Relaxed structures from a DFT study of the reaction Mg* + WCl6(g) → [1 W in Mg's place, with 4 Cl adsorbed]* + MgCl2(g) at a top Mg atom (originally bonded to 5 O) on bare MgO(100)

They can include metastable forms and reference structures, such as a clean host or a free molecule. Learned potentials proposed many of the starting structures, and made any amorphous part.

A slab (Cl4Mg47O48W), relaxed in r2SCAN+rVV10 with the first 32 atoms held:
100
Lattice="11.8655 0 0 0 11.8655 0 0 0 25" pbc="T T F"
O 1.464 1.476 6
O 4.431 1.476 6
O 7.397 1.476 6
O 10.364 1.476 6
Mg 2.948 2.96 6.04
Mg 5.915 2.96 6.04
Mg 8.881 2.96 6.04
Mg 11.847 2.96 6.04
O 1.464 4.442 6
O 4.431 4.442 6
O 7.397 4.442 6
O 10.364 4.442 6
Mg 2.948 5.926 6.04
Mg 5.915 5.926 6.04
Mg 8.881 5.926 6.04
Mg 11.847 5.926 6.04
O 1.464 7.408 6
O 4.431 7.408 6
O 7.397 7.408 6
O 10.364 7.408 6
Mg 2.948 8.892 6.04
Mg 5.915 8.892 6.04
Mg 8.881 8.892 6.04
Mg 11.847 8.892 6.04
O 1.464 10.375 6
O 4.431 10.375 6
O 7.397 10.375 6
O 10.364 10.375 6
Mg 2.948 11.859 6.04
Mg 5.915 11.859 6.04
Mg 8.881 11.859 6.04
Mg 11.847 11.859 6.04
O 5.909 0.029 8.057
Mg 4.415 1.426 8.107
Mg 7.402 1.407 8.084
Mg 10.366 1.448 8.128
O 11.833 2.945 8.113
O 2.982 2.96 8.145
O 8.867 2.963 8.12
Mg 1.468 4.442 8.118
Mg 10.382 4.445 8.101
Mg 4.382 4.468 8.075
Mg 7.428 4.468 8.063
O 2.951 5.916 8.133
O 5.922 5.909 8.106
O 8.875 5.917 8.115
O 11.829 5.934 8.102
Mg 1.466 7.407 8.131
Mg 4.397 7.408 8.115
Mg 7.406 7.425 8.092
Mg 10.375 7.427 8.109
O 2.944 8.89 8.125
O 5.911 8.864 8.103
O 8.878 8.886 8.12
O 11.845 8.894 8.118
Mg 1.475 10.378 8.141
Mg 10.355 10.376 8.139
O 11.852 11.86 8.135
O 2.964 0.004 8.185
Mg 1.493 1.477 8.17
O 5.939 2.974 8.221
Mg 4.461 10.41 8.171
Mg 7.359 10.407 8.168
O 8.867 11.862 8.166
O 7.316 1.719 10.143
O 1.374 4.449 10.118
O 4.665 4.369 10.115
Mg 5.904 8.827 10.143
O 10.35 1.473 10.233
O 4.569 1.742 10.212
Mg 8.999 2.959 10.182
Mg 11.835 2.957 10.193
O 7.331 4.389 10.172
O 10.319 4.457 10.226
Mg 11.836 5.933 10.194
Mg 5.91 6.022 10.171
Mg 8.928 5.975 10.179
O 1.437 7.421 10.238
O 4.42 7.361 10.219
O 7.407 7.353 10.216
O 10.359 7.406 10.224
Mg 2.942 8.876 10.218
Mg 8.879 8.88 10.212
Mg 11.844 8.892 10.219
O 4.459 10.285 10.229
O 7.362 10.278 10.224
O 1.448 10.355 10.246
O 10.371 10.351 10.241
Mg 11.846 11.847 10.229
O 1.477 1.486 10.279
W 5.935 2.964 10.352
Mg 2.844 5.976 10.424
Mg 2.902 11.76 10.434
Mg 8.911 11.759 10.415
Mg 2.779 3.053 10.486
Mg 5.911 11.435 11.132
Cl 3.035 4.71 12.514
Cl 3.989 0.147 12.619
Cl 7.858 0.117 12.617
Cl 6.022 3.063 12.601

A slab (Cl4Mg47O48W), relaxed in r2SCAN+rVV10 with the first 32 atoms held:
100
Lattice="11.8655 0 0 0 11.8655 0 0 0 25" pbc="T T F"
O 1.464 1.476 6
O 4.431 1.476 6
O 7.397 1.476 6
O 10.364 1.476 6
Mg 2.948 2.96 6.04
Mg 5.915 2.96 6.04
Mg 8.881 2.96 6.04
Mg 11.847 2.96 6.04
O 1.464 4.442 6
O 4.431 4.442 6
O 7.397 4.442 6
O 10.364 4.442 6
Mg 2.948 5.926 6.04
Mg 5.915 5.926 6.04
Mg 8.881 5.926 6.04
Mg 11.847 5.926 6.04
O 1.464 7.408 6
O 4.431 7.408 6
O 7.397 7.408 6
O 10.364 7.408 6
Mg 2.948 8.892 6.04
Mg 5.915 8.892 6.04
Mg 8.881 8.892 6.04
Mg 11.847 8.892 6.04
O 1.464 10.375 6
O 4.431 10.375 6
O 7.397 10.375 6
O 10.364 10.375 6
Mg 2.948 11.859 6.04
Mg 5.915 11.859 6.04
Mg 8.881 11.859 6.04
Mg 11.847 11.859 6.04
O 5.911 0.006 8.12
Mg 4.405 1.445 8.063
Mg 1.449 1.468 8.092
Mg 7.467 1.471 8.085
O 0.01 2.962 8.102
O 2.965 2.952 8.106
O 8.844 2.965 8.056
Mg 1.466 4.476 8.114
Mg 4.406 4.492 8.076
Mg 7.447 4.459 8.108
O 2.957 5.922 8.135
O 5.914 5.891 8.144
O 11.849 5.929 8.125
Mg 1.466 7.408 8.131
Mg 4.432 7.405 8.119
Mg 10.361 7.399 8.142
O 2.939 8.91 8.102
O 5.928 8.906 8.113
O 8.879 8.887 8.135
O 11.845 8.894 8.118
Mg 1.447 10.364 8.108
Mg 4.428 10.357 8.1
Mg 7.425 10.373 8.128
Mg 10.363 10.384 8.139
O 2.957 11.864 8.115
O 11.853 11.861 8.12
O 8.877 0.006 8.167
Mg 10.332 1.515 8.168
O 5.9 2.935 8.222
Mg 10.329 4.412 8.172
O 8.87 5.91 8.186
Mg 7.395 7.38 8.17
O 7.154 1.557 10.143
Mg 0.047 2.97 10.143
O 4.504 4.209 10.117
O 4.424 7.5 10.119
O 1.521 1.467 10.217
O 4.484 1.543 10.172
O 10.462 1.512 10.223
Mg 2.853 2.963 10.171
O 7.131 4.305 10.214
O 10.455 4.414 10.23
O 1.513 4.454 10.22
Mg 11.862 5.932 10.218
O 1.453 7.437 10.238
O 10.383 7.425 10.246
Mg 2.94 8.903 10.194
Mg 5.916 8.905 10.194
Mg 8.892 8.892 10.229
Mg 11.846 8.895 10.219
O 1.467 10.38 10.223
O 4.416 10.419 10.226
O 7.399 10.389 10.233
O 10.387 10.368 10.241
Mg 5.913 11.74 10.182
Mg 2.898 11.811 10.179
Mg 11.859 11.86 10.213
O 7.387 7.397 10.281
W 5.91 2.938 10.352
Mg 2.898 6.029 10.421
Mg 8.979 5.971 10.433
Mg 8.979 11.827 10.414
Mg 5.819 6.097 10.496
Mg 9.308 2.961 11.137
Cl 4.172 5.841 12.516
Cl 8.758 1.015 12.618
Cl 5.813 2.851 12.601
Cl 8.726 4.885 12.621

A slab (Cl4Mg47O48W), relaxed in r2SCAN+rVV10 with the first 32 atoms held:
100
Lattice="11.8655 0 0 0 11.8655 0 0 0 25" pbc="T T F"
O 1.464 1.476 6
O 4.431 1.476 6
O 7.397 1.476 6
O 10.364 1.476 6
Mg 2.948 2.96 6.04
Mg 5.915 2.96 6.04
Mg 8.881 2.96 6.04
Mg 11.847 2.96 6.04
O 1.464 4.442 6
O 4.431 4.442 6
O 7.397 4.442 6
O 10.364 4.442 6
Mg 2.948 5.926 6.04
Mg 5.915 5.926 6.04
Mg 8.881 5.926 6.04
Mg 11.847 5.926 6.04
O 1.464 7.408 6
O 4.431 7.408 6
O 7.397 7.408 6
O 10.364 7.408 6
Mg 2.948 8.892 6.04
Mg 5.915 8.892 6.04
Mg 8.881 8.892 6.04
Mg 11.847 8.892 6.04
O 1.464 10.375 6
O 4.431 10.375 6
O 7.397 10.375 6
O 10.364 10.375 6
Mg 2.948 11.859 6.04
Mg 5.915 11.859 6.04
Mg 8.881 11.859 6.04
Mg 11.847 11.859 6.04
O 2.961 0.006 8.15
O 5.922 0.024 8.129
Mg 4.405 1.437 8.093
Mg 7.429 1.425 8.067
Mg 10.367 1.446 8.121
Mg 1.473 1.472 8.123
O 2.983 2.951 8.146
O 8.869 2.969 8.119
O 11.833 2.972 8.115
Mg 10.38 4.448 8.104
Mg 4.388 4.473 8.087
Mg 7.41 4.484 8.074
O 5.908 5.902 8.137
O 8.871 5.914 8.129
O 11.846 5.919 8.131
Mg 1.47 7.409 8.136
Mg 4.414 7.418 8.111
Mg 7.376 7.409 8.127
Mg 10.375 7.42 8.113
O 2.936 8.911 8.112
O 5.91 8.893 8.094
O 8.884 8.866 8.107
O 11.844 8.887 8.116
Mg 1.467 10.381 8.129
Mg 7.398 10.374 8.111
Mg 10.356 10.37 8.127
O 11.835 11.846 8.104
O 8.876 11.863 8.131
O 5.944 2.979 8.206
Mg 1.49 4.437 8.165
O 2.948 5.914 8.15
Mg 4.431 10.402 8.155
O 1.382 1.468 10.124
O 7.33 1.678 10.106
O 4.601 4.261 10.133
O 4.415 7.492 10.113
O 7.401 10.288 10.112
O 10.335 1.462 10.226
O 4.69 1.601 10.165
Mg 9.001 2.942 10.18
Mg 11.832 2.942 10.193
O 7.321 4.357 10.193
O 10.33 4.45 10.236
Mg 11.845 5.935 10.219
Mg 8.919 5.98 10.193
O 1.433 7.428 10.241
O 10.357 7.402 10.228
Mg 2.941 8.912 10.208
Mg 5.901 8.896 10.172
Mg 8.876 8.878 10.201
Mg 11.842 8.892 10.218
O 10.375 10.345 10.231
O 1.441 10.36 10.237
Mg 11.834 11.846 10.196
W 5.948 2.965 10.349
O 1.467 4.436 10.28
O 7.389 7.356 10.255
O 4.432 10.417 10.268
Mg 2.878 6.035 10.436
Mg 5.806 6.084 10.402
Mg 2.846 11.8 10.438
Mg 8.931 11.75 10.421
Mg 2.773 2.879 10.505
Mg 6.006 11.694 10.474
Cl 7.69 0.072 12.516
Cl 3.06 1.256 12.508
Cl 4.111 5.822 12.519
Cl 6.005 2.993 12.585
